Relaxed structures from a DFT study of W on Mo's site beside a vacancy of Se in free-standing monolayer 2H-MoSe2

They can include metastable forms and reference structures, such as a clean host or a free molecule. Learned potentials proposed many of the starting structures, and made any amorphous part.

A slab (Mo35Se71W, charge -1, net moment 1 μB), relaxed in r2SCAN+rVV10:
107
Lattice="19.822 0 0 -9.911 17.1663 0 0 0 19" pbc="T T F"
Se -0.002 1.932 7.727
Se 3.334 1.914 7.837
Se 16.486 1.913 7.836
Se 6.617 1.91 7.926
Se 9.91 1.909 7.944
Se 13.204 1.91 7.926
Se -1.66 4.763 7.864
Se 1.659 4.758 7.867
Se 4.963 4.774 7.924
Se 14.857 4.774 7.922
Se -3.308 7.629 7.934
Se 0 7.627 7.918
Se 3.306 7.628 7.935
Se -1.654 10.488 7.944
Se 1.654 10.488 7.944
Se -3.304 13.346 7.941
Se 0 13.347 7.943
Se 3.304 13.346 7.941
Se -6.619 13.358 7.939
Se 6.618 13.358 7.939
Se 9.911 13.356 7.939
Se -8.289 16.226 7.877
Se -4.946 16.205 7.907
Se -1.648 16.209 7.935
Se 1.648 16.209 7.935
Se 4.947 16.205 7.908
Se 8.289 16.227 7.878
Se 8.262 4.773 7.951
Se 11.559 4.773 7.951
Se 6.609 7.635 7.957
Se 9.91 7.636 7.964
Se 13.211 7.635 7.956
Se -4.961 10.493 7.955
Se 4.96 10.492 7.956
Se 8.261 10.497 7.962
Se 11.56 10.497 7.962
Mo 1.631 2.766 9.436
Mo 18.188 2.775 9.432
Mo 3.29 0.025 9.521
Mo 16.533 0.026 9.522
W 0.003 0.152 9.473
Mo -0.001 5.686 9.534
Mo 6.601 0.001 9.579
Mo 9.911 -0.002 9.595
Mo 13.221 0.001 9.579
Mo 4.939 2.855 9.561
Mo 8.255 2.859 9.599
Mo 11.566 2.859 9.599
Mo 14.882 2.855 9.56
Mo 3.294 5.698 9.564
Mo 6.603 5.718 9.602
Mo 9.91 5.722 9.614
Mo 13.218 5.718 9.601
Mo 16.527 5.699 9.563
Mo -4.95 8.579 9.607
Mo -1.648 8.57 9.588
Mo 1.648 8.57 9.589
Mo 4.948 8.579 9.607
Mo 8.257 8.589 9.619
Mo 11.564 8.589 9.619
Mo -3.303 11.444 9.604
Mo 0 11.439 9.6
Mo 3.303 11.444 9.604
Mo -6.611 11.46 9.61
Mo 6.61 11.46 9.611
Mo 9.911 11.461 9.613
Mo -8.275 14.339 9.578
Mo -4.962 14.314 9.585
Mo -1.653 14.305 9.595
Mo 1.653 14.305 9.596
Mo 4.962 14.314 9.586
Mo 8.274 14.339 9.578
Se 3.213 1.896 11.19
Se 6.576 1.905 11.237
Se 13.245 1.905 11.237
Se 16.609 1.899 11.188
Se -1.607 4.636 11.157
Se 1.604 4.632 11.157
Se 4.927 4.748 11.234
Se 14.893 4.748 11.232
Se -3.285 7.592 11.243
Se 0 7.573 11.224
Se 3.283 7.591 11.244
Se -6.625 13.395 11.248
Se 6.625 13.395 11.249
Se -4.993 16.238 11.214
Se -1.663 16.217 11.246
Se 1.663 16.217 11.246
Se 4.994 16.239 11.215
Se -8.32 16.347 11.179
Se 8.323 16.348 11.177
Se 9.911 1.904 11.254
Se 8.25 4.761 11.262
Se 11.571 4.762 11.262
Se 6.596 7.623 11.266
Se 9.911 7.631 11.273
Se 13.225 7.623 11.265
Se -4.954 10.493 11.262
Se -1.65 10.475 11.253
Se 1.649 10.475 11.253
Se 4.953 10.493 11.262
Se 8.258 10.507 11.271
Se 11.564 10.507 11.271
Se -3.313 13.361 11.25
Se 0 13.351 11.253
Se 3.312 13.361 11.25
Se 9.911 13.396 11.251

A slab (Mo35Se71W, charge -1, net moment 1 μB), relaxed in HSE06:
107
Lattice="19.6876 0 0 -9.8438 17.05 0 0 0 19" pbc="T T F"
Se -0.001 1.922 7.737
Se 3.314 1.9 7.84
Se 16.373 1.899 7.84
Se 6.573 1.897 7.931
Se 9.844 1.896 7.949
Se 13.114 1.896 7.931
Se -1.648 4.737 7.867
Se 1.648 4.735 7.868
Se 4.931 4.742 7.928
Se 14.757 4.742 7.927
Se -3.285 7.58 7.938
Se 0 7.58 7.923
Se 3.285 7.579 7.938
Se -1.642 10.419 7.948
Se 1.643 10.418 7.948
Se -6.573 13.265 7.943
Se -3.281 13.255 7.945
Se 0 13.257 7.947
Se 3.281 13.256 7.946
Se 6.572 13.264 7.943
Se 9.844 13.262 7.943
Se -8.228 16.111 7.877
Se -4.911 16.094 7.912
Se -1.636 16.099 7.94
Se 1.636 16.099 7.94
Se 4.912 16.094 7.913
Se 8.229 16.11 7.878
Se 8.207 4.739 7.955
Se 11.48 4.739 7.955
Se 6.565 7.583 7.961
Se 9.844 7.583 7.968
Se 13.122 7.583 7.96
Se -4.927 10.421 7.959
Se 4.927 10.421 7.96
Se 8.205 10.423 7.965
Se 11.483 10.423 7.965
Mo 1.628 2.759 9.431
Mo 18.059 2.762 9.429
Mo 3.268 0.022 9.519
Mo 16.421 0.022 9.519
W 0.001 0.138 9.467
Mo 0 5.654 9.532
Mo 6.557 0.001 9.576
Mo 13.13 0 9.577
Mo 4.906 2.835 9.558
Mo 8.199 2.839 9.597
Mo 11.488 2.839 9.596
Mo 14.781 2.835 9.557
Mo 3.273 5.663 9.56
Mo 6.559 5.679 9.598
Mo 9.844 5.683 9.611
Mo 13.128 5.679 9.598
Mo 16.414 5.663 9.559
Mo -4.917 8.521 9.603
Mo -1.638 8.514 9.586
Mo 1.638 8.514 9.586
Mo 4.917 8.521 9.604
Mo 8.202 8.529 9.616
Mo 11.486 8.529 9.615
Mo -6.566 11.38 9.607
Mo -3.281 11.366 9.601
Mo 0 11.363 9.597
Mo 3.281 11.366 9.601
Mo 6.566 11.38 9.607
Mo 9.844 11.38 9.609
Mo -8.218 14.238 9.574
Mo -4.928 14.215 9.582
Mo -1.642 14.208 9.593
Mo 1.642 14.208 9.593
Mo 4.928 14.216 9.583
Mo 8.218 14.237 9.574
Mo 0 17.048 9.593
Se -1.598 4.611 11.148
Se 1.597 4.61 11.147
Se 3.192 1.883 11.179
Se 6.531 1.892 11.227
Se 9.844 1.891 11.245
Se 13.156 1.893 11.227
Se 16.495 1.885 11.178
Se 4.895 4.716 11.223
Se 14.793 4.716 11.222
Se -3.263 7.542 11.233
Se 0 7.526 11.214
Se 3.263 7.541 11.233
Se -1.639 10.405 11.243
Se 1.638 10.405 11.243
Se -6.58 13.301 11.237
Se -3.29 13.27 11.24
Se 0 13.261 11.243
Se 3.29 13.27 11.241
Se 6.58 13.301 11.238
Se 9.844 13.301 11.24
Se -4.959 16.127 11.204
Se -1.652 16.107 11.236
Se 1.652 16.107 11.237
Se 4.959 16.128 11.204
Se -8.259 16.228 11.17
Se 8.261 16.228 11.17
Se 8.195 4.729 11.252
Se 11.493 4.729 11.252
Se 6.553 7.571 11.255
Se 9.844 7.578 11.263
Se 13.135 7.571 11.255
Se -4.921 10.422 11.251
Se 4.92 10.421 11.252
Se 8.202 10.433 11.26
Se 11.486 10.433 11.26

A slab (Mo35Se71W, charge -2, net moment 2 μB), relaxed in r2SCAN+rVV10:
107
Lattice="19.822 0 0 -9.911 17.1663 0 0 0 19" pbc="T T F"
Se -0.001 1.918 7.739
Se 3.32 1.906 7.843
Se 16.5 1.906 7.844
Se -1.656 4.785 7.85
Se 1.655 4.785 7.849
Se -8.259 16.202 7.847
Se 8.259 16.203 7.849
Se 6.609 1.907 7.924
Se 9.911 1.907 7.943
Se 13.212 1.906 7.926
Se 4.954 4.77 7.919
Se 8.258 4.767 7.947
Se 11.564 4.767 7.947
Se 14.867 4.769 7.921
Se -3.304 7.634 7.926
Se 0 7.647 7.907
Se 3.304 7.635 7.926
Se 6.605 7.63 7.947
Se 13.216 7.629 7.948
Se -4.957 10.491 7.945
Se -1.653 10.498 7.934
Se 1.652 10.498 7.934
Se 4.956 10.492 7.945
Se 8.258 10.49 7.948
Se 11.564 10.49 7.947
Se -6.609 13.35 7.925
Se -3.299 13.348 7.932
Se 3.3 13.349 7.933
Se 9.91 13.346 7.918
Se 0 13.353 7.936
Se 6.608 13.35 7.925
Se -4.944 16.204 7.901
Se -1.647 16.211 7.932
Se 1.648 16.211 7.933
Se 4.944 16.205 7.904
Se 9.911 7.629 7.955
W 0.003 0.068 9.425
Mo -1.613 2.833 9.432
Mo 1.61 2.834 9.43
Mo 3.289 0.003 9.517
Mo 16.533 0.006 9.519
Mo 0 5.713 9.525
Mo 4.931 2.854 9.555
Mo 8.251 2.855 9.595
Mo 11.57 2.855 9.597
Mo 14.89 2.854 9.557
Mo -3.286 5.709 9.558
Mo 3.286 5.709 9.556
Mo 6.597 5.716 9.593
Mo 9.911 5.718 9.606
Mo 13.225 5.716 9.595
Mo -4.948 8.581 9.598
Mo -1.647 8.584 9.579
Mo 1.646 8.584 9.579
Mo 4.948 8.581 9.597
Mo 8.255 8.583 9.607
Mo 11.566 8.584 9.607
Mo -3.301 11.447 9.595
Mo 0 11.446 9.592
Mo 3.301 11.447 9.595
Mo -6.608 11.454 9.597
Mo 6.607 11.455 9.597
Mo 9.911 11.452 9.594
Mo -8.268 14.327 9.556
Mo -4.955 14.311 9.575
Mo -1.652 14.306 9.59
Mo 1.652 14.306 9.591
Mo 4.956 14.311 9.577
Mo 8.267 14.326 9.556
Mo -3.309 17.161 9.575
Mo 0 17.163 9.594
Mo 3.309 17.161 9.578
Se 3.188 1.903 11.167
Se 6.568 1.902 11.232
Se 13.252 1.902 11.234
Se 16.633 1.904 11.171
Se -1.593 4.667 11.169
Se 1.594 4.666 11.168
Se 4.918 4.747 11.223
Se 14.903 4.748 11.225
Se -3.281 7.601 11.235
Se 0 7.593 11.215
Se 3.281 7.601 11.235
Se -1.65 10.484 11.246
Se 1.649 10.483 11.246
Se -6.624 13.389 11.233
Se -3.312 13.361 11.244
Se 0 13.354 11.248
Se 3.312 13.361 11.245
Se 6.624 13.389 11.235
Se 9.911 13.389 11.225
Se -4.994 16.233 11.209
Se -1.663 16.216 11.244
Se 1.662 16.216 11.245
Se 4.994 16.233 11.211
Se -8.327 16.323 11.164
Se 8.33 16.324 11.163
Se 9.91 1.903 11.25
Se 8.246 4.76 11.253
Se 11.575 4.76 11.254
Se 6.594 7.622 11.255
Se 9.911 7.628 11.261
Se 13.227 7.622 11.255
Se -4.953 10.494 11.251
Se 4.953 10.494 11.251
Se 8.258 10.503 11.255
Se 11.563 10.503 11.255

A slab (Mo35Se71W, charge -2), relaxed in r2SCAN+rVV10:
107
Lattice="19.822 0 0 -9.911 17.1663 0 0 0 19" pbc="T T F"
Se -0.013 1.95 7.712
Se 3.362 1.905 7.833
Se 16.456 1.914 7.824
Se 6.623 1.908 7.939
Se 13.192 1.909 7.931
Se 1.654 4.716 7.905
Se -1.674 4.773 7.863
Se 4.959 4.77 7.941
Se 14.844 4.782 7.921
Se -3.313 7.635 7.94
Se 0.001 7.618 7.926
Se -3.295 13.34 7.949
Se -8.279 16.237 7.896
Se -4.925 16.194 7.906
Se -1.639 16.203 7.942
Se 1.648 16.205 7.943
Se 4.944 16.203 7.91
Se 8.307 16.255 7.911
Se 9.909 1.909 7.955
Se 8.257 4.775 7.967
Se 11.55 4.776 7.962
Se 3.302 7.617 7.952
Se 6.605 7.637 7.979
Se 9.904 7.643 7.982
Se 13.204 7.644 7.969
Se -4.963 10.497 7.967
Se -1.65 10.484 7.954
Se 1.656 10.481 7.96
Se 4.96 10.492 7.975
Se 8.259 10.508 7.984
Se 11.556 10.509 7.979
Se 0.005 13.34 7.952
Se 3.305 13.342 7.955
Se -6.617 13.365 7.952
Se 6.62 13.37 7.955
Se 9.91 13.375 7.959
Mo 1.659 2.658 9.447
Mo 18.151 2.778 9.4
Mo 3.334 0.025 9.526
Mo 16.509 0.045 9.524
W 0.06 0.222 9.506
Mo -0.025 5.683 9.543
Mo 13.218 -0.001 9.585
Mo 4.945 2.847 9.574
Mo 8.257 2.857 9.613
Mo 11.562 2.859 9.609
Mo 14.868 2.859 9.558
Mo 3.292 5.689 9.579
Mo 6.599 5.716 9.62
Mo 9.905 5.726 9.628
Mo 13.21 5.723 9.608
Mo 16.514 5.705 9.563
Mo -4.951 8.583 9.616
Mo -1.647 8.566 9.597
Mo 1.644 8.562 9.604
Mo 4.941 8.577 9.626
Mo 8.254 8.596 9.638
Mo 11.56 8.597 9.634
Mo -3.299 11.441 9.614
Mo 0.001 11.435 9.611
Mo 3.302 11.442 9.62
Mo -6.608 11.467 9.624
Mo 6.606 11.469 9.63
Mo 9.91 11.476 9.632
Mo -8.266 14.35 9.593
Mo -4.948 14.311 9.593
Mo -1.646 14.3 9.604
Mo 1.654 14.302 9.606
Mo 4.958 14.319 9.598
Mo 8.273 14.354 9.593
Mo -3.298 17.159 9.587
Mo 0.003 17.162 9.605
Se 1.59 4.58 11.138
Se 3.237 1.866 11.231
Se 6.582 1.897 11.248
Se 13.244 1.904 11.243
Se 16.605 1.911 11.19
Se -1.626 4.619 11.151
Se 4.921 4.741 11.249
Se 14.885 4.75 11.233
Se -0.005 7.562 11.235
Se -4.973 16.23 11.225
Se 4.992 16.247 11.224
Se -8.287 16.365 11.201
Se 8.336 16.388 11.175
Se 9.913 1.9 11.265
Se 8.248 4.76 11.277
Se 11.569 4.763 11.271
Se -3.285 7.592 11.251
Se 3.274 7.582 11.262
Se 6.592 7.624 11.282
Se 9.909 7.636 11.288
Se 13.223 7.627 11.274
Se -4.952 10.495 11.272
Se -1.648 10.468 11.263
Se 1.647 10.469 11.267
Se 4.951 10.494 11.28
Se 8.256 10.517 11.288
Se 11.564 10.517 11.285
Se 0.003 13.347 11.263
Se -6.617 13.402 11.26
Se -3.304 13.356 11.26
Se 3.311 13.362 11.264
Se 6.623 13.409 11.265
Se 9.912 13.42 11.267
Se -1.655 16.212 11.255
Se 1.666 16.216 11.255

A slab (Mo35Se71W), relaxed in rev-vdW-DF2:
107
Lattice="19.8217 0 0 -9.9108 17.1661 0 0 0 19" pbc="T T F"
Se 0 1.913 7.71
Se -8.283 16.212 7.847
Se 8.284 16.212 7.846
Se 3.295 1.935 7.853
Se 6.605 1.917 7.918
Se 9.911 1.914 7.934
Se 13.215 1.917 7.917
Se 16.526 1.934 7.852
Se -1.664 4.741 7.858
Se 1.665 4.742 7.858
Se 4.961 4.774 7.915
Se 8.261 4.773 7.94
Se 11.561 4.773 7.94
Se 14.861 4.774 7.915
Se -3.308 7.622 7.921
Se 0 7.625 7.902
Se 3.308 7.623 7.92
Se 6.61 7.631 7.94
Se 9.911 7.631 7.947
Se 13.212 7.631 7.94
Se -4.96 10.488 7.936
Se -1.655 10.487 7.925
Se 1.654 10.488 7.925
Se 4.96 10.488 7.935
Se 8.26 10.489 7.939
Se 11.562 10.489 7.94
Se -6.615 13.35 7.917
Se -3.307 13.35 7.924
Se 9.912 13.345 7.913
Se 0 13.351 7.925
Se 3.307 13.35 7.923
Se 6.616 13.35 7.916
Se -4.956 16.214 7.897
Se -1.652 16.216 7.923
Se 1.651 16.216 7.922
Se 4.956 16.215 7.896
Mo 3.267 0.03 9.524
Mo 16.554 0.03 9.523
W 0 0.113 9.455
Mo -1.561 2.798 9.469
Mo 1.56 2.8 9.469
Mo 0 5.673 9.531
Mo 6.593 0.007 9.583
Mo 9.911 0.003 9.598
Mo 13.229 0.007 9.583
Mo 4.928 2.864 9.573
Mo 8.25 2.861 9.605
Mo 11.571 2.861 9.605
Mo 14.893 2.863 9.572
Mo -3.288 5.696 9.575
Mo 3.289 5.696 9.575
Mo 6.6 5.72 9.606
Mo 9.911 5.722 9.617
Mo 13.222 5.719 9.606
Mo -4.949 8.576 9.607
Mo -1.65 8.567 9.587
Mo 1.65 8.567 9.586
Mo 4.95 8.576 9.606
Mo 8.258 8.585 9.617
Mo 11.564 8.585 9.617
Mo -3.305 11.444 9.6
Mo 0 11.44 9.595
Mo 3.305 11.444 9.599
Mo -6.611 11.455 9.606
Mo 6.611 11.455 9.605
Mo 9.911 11.453 9.606
Mo -8.273 14.331 9.571
Mo -4.969 14.316 9.584
Mo -1.656 14.308 9.594
Mo 1.656 14.308 9.594
Mo 4.969 14.316 9.583
Mo 8.274 14.331 9.57
Se 3.188 1.91 11.198
Se 16.633 1.909 11.197
Se -1.593 4.655 11.197
Se 1.594 4.657 11.198
Se 0 7.572 11.234
Se -5.005 16.243 11.23
Se 5.005 16.243 11.229
Se -8.326 16.327 11.19
Se 8.326 16.325 11.189
Se 6.571 1.908 11.26
Se 9.911 1.906 11.274
Se 13.25 1.907 11.259
Se 4.929 4.754 11.261
Se 8.25 4.764 11.282
Se 11.572 4.764 11.282
Se 14.892 4.753 11.261
Se -3.284 7.596 11.262
Se 3.284 7.597 11.262
Se 6.598 7.626 11.283
Se 9.911 7.631 11.29
Se 13.224 7.625 11.284
Se -4.954 10.492 11.275
Se -1.65 10.476 11.264
Se 1.65 10.476 11.264
Se 4.954 10.493 11.274
Se 8.258 10.503 11.282
Se 11.563 10.503 11.283
Se -6.627 13.387 11.26
Se -3.316 13.362 11.262
Se 0 13.353 11.265
Se 3.317 13.363 11.261
Se 6.627 13.388 11.259
Se 9.911 13.385 11.258
Se -1.666 16.219 11.262
Se 1.666 16.219 11.262

A slab (Mo35Se71W, charge -1, net moment 1 μB), relaxed in rev-vdW-DF2:
107
Lattice="19.8217 0 0 -9.9108 17.1661 0 0 0 19" pbc="T T F"
Se -0.001 1.935 7.709
Se 3.333 1.917 7.825
Se 16.489 1.917 7.825
Se 6.617 1.911 7.913
Se 9.911 1.91 7.931
Se 13.204 1.911 7.913
Se -1.662 4.754 7.855
Se 1.662 4.752 7.856
Se 4.964 4.774 7.91
Se 8.263 4.773 7.938
Se 11.559 4.773 7.938
Se 14.857 4.774 7.91
Se -3.307 7.627 7.92
Se 0 7.622 7.905
Se 3.307 7.626 7.921
Se 6.61 7.635 7.944
Se 13.212 7.635 7.944
Se -4.961 10.492 7.942
Se -1.654 10.486 7.929
Se 1.654 10.486 7.929
Se 4.961 10.492 7.942
Se 8.261 10.498 7.949
Se 11.561 10.498 7.949
Se -3.304 13.345 7.926
Se 0 13.346 7.927
Se 3.304 13.345 7.926
Se -6.618 13.359 7.925
Se 6.618 13.359 7.925
Se 9.911 13.359 7.927
Se -8.289 16.229 7.867
Se -4.946 16.205 7.893
Se -1.647 16.209 7.92
Se 1.648 16.209 7.92
Se 4.947 16.206 7.894
Se 8.29 16.228 7.868
Se 9.911 7.637 7.952
Mo 1.629 2.762 9.441
Mo 18.192 2.767 9.439
Mo 3.293 0.029 9.523
Mo 16.53 0.029 9.524
W 0.001 0.163 9.482
Mo 0 5.679 9.535
Mo 6.602 0.001 9.58
Mo 13.22 0.001 9.58
Mo 4.939 2.855 9.564
Mo 8.255 2.859 9.602
Mo 11.567 2.859 9.602
Mo 14.882 2.855 9.563
Mo 3.294 5.698 9.567
Mo 6.603 5.718 9.604
Mo 9.911 5.723 9.616
Mo 13.219 5.718 9.604
Mo 16.528 5.698 9.566
Mo -4.948 8.578 9.609
Mo -1.648 8.568 9.589
Mo 1.648 8.568 9.589
Mo 4.948 8.578 9.609
Mo 8.257 8.59 9.622
Mo 11.564 8.59 9.622
Mo -3.302 11.443 9.604
Mo 0 11.438 9.6
Mo 3.302 11.443 9.604
Mo -6.61 11.461 9.612
Mo 6.61 11.461 9.613
Mo 9.911 11.463 9.616
Mo -8.272 14.341 9.581
Mo -4.96 14.314 9.586
Mo -1.653 14.304 9.595
Mo 1.653 14.304 9.596
Mo 4.961 14.314 9.587
Mo 8.272 14.34 9.581
Mo 0 17.164 9.596
Se 3.212 1.897 11.21
Se 16.61 1.899 11.208
Se -1.606 4.631 11.175
Se 1.605 4.629 11.174
Se 0 7.568 11.238
Se -4.992 16.239 11.231
Se 4.993 16.24 11.231
Se -8.317 16.348 11.198
Se 8.319 16.348 11.197
Se 6.576 1.904 11.254
Se 9.911 1.903 11.271
Se 13.246 1.905 11.254
Se 4.928 4.748 11.252
Se 14.893 4.748 11.251
Se 8.25 4.761 11.28
Se 11.572 4.762 11.28
Se -3.283 7.591 11.261
Se 3.283 7.591 11.262
Se 6.597 7.623 11.283
Se 9.911 7.632 11.291
Se 13.225 7.623 11.283
Se -4.953 10.493 11.278
Se -1.649 10.473 11.268
Se 1.649 10.473 11.268
Se 4.953 10.493 11.279
Se 8.258 10.508 11.288
Se 11.564 10.508 11.288
Se 0 13.35 11.267
Se -6.623 13.395 11.266
Se -3.311 13.36 11.266
Se 3.311 13.36 11.266
Se 6.623 13.395 11.266
Se 9.911 13.399 11.268
Se -1.663 16.216 11.262
Se 1.663 16.216 11.262
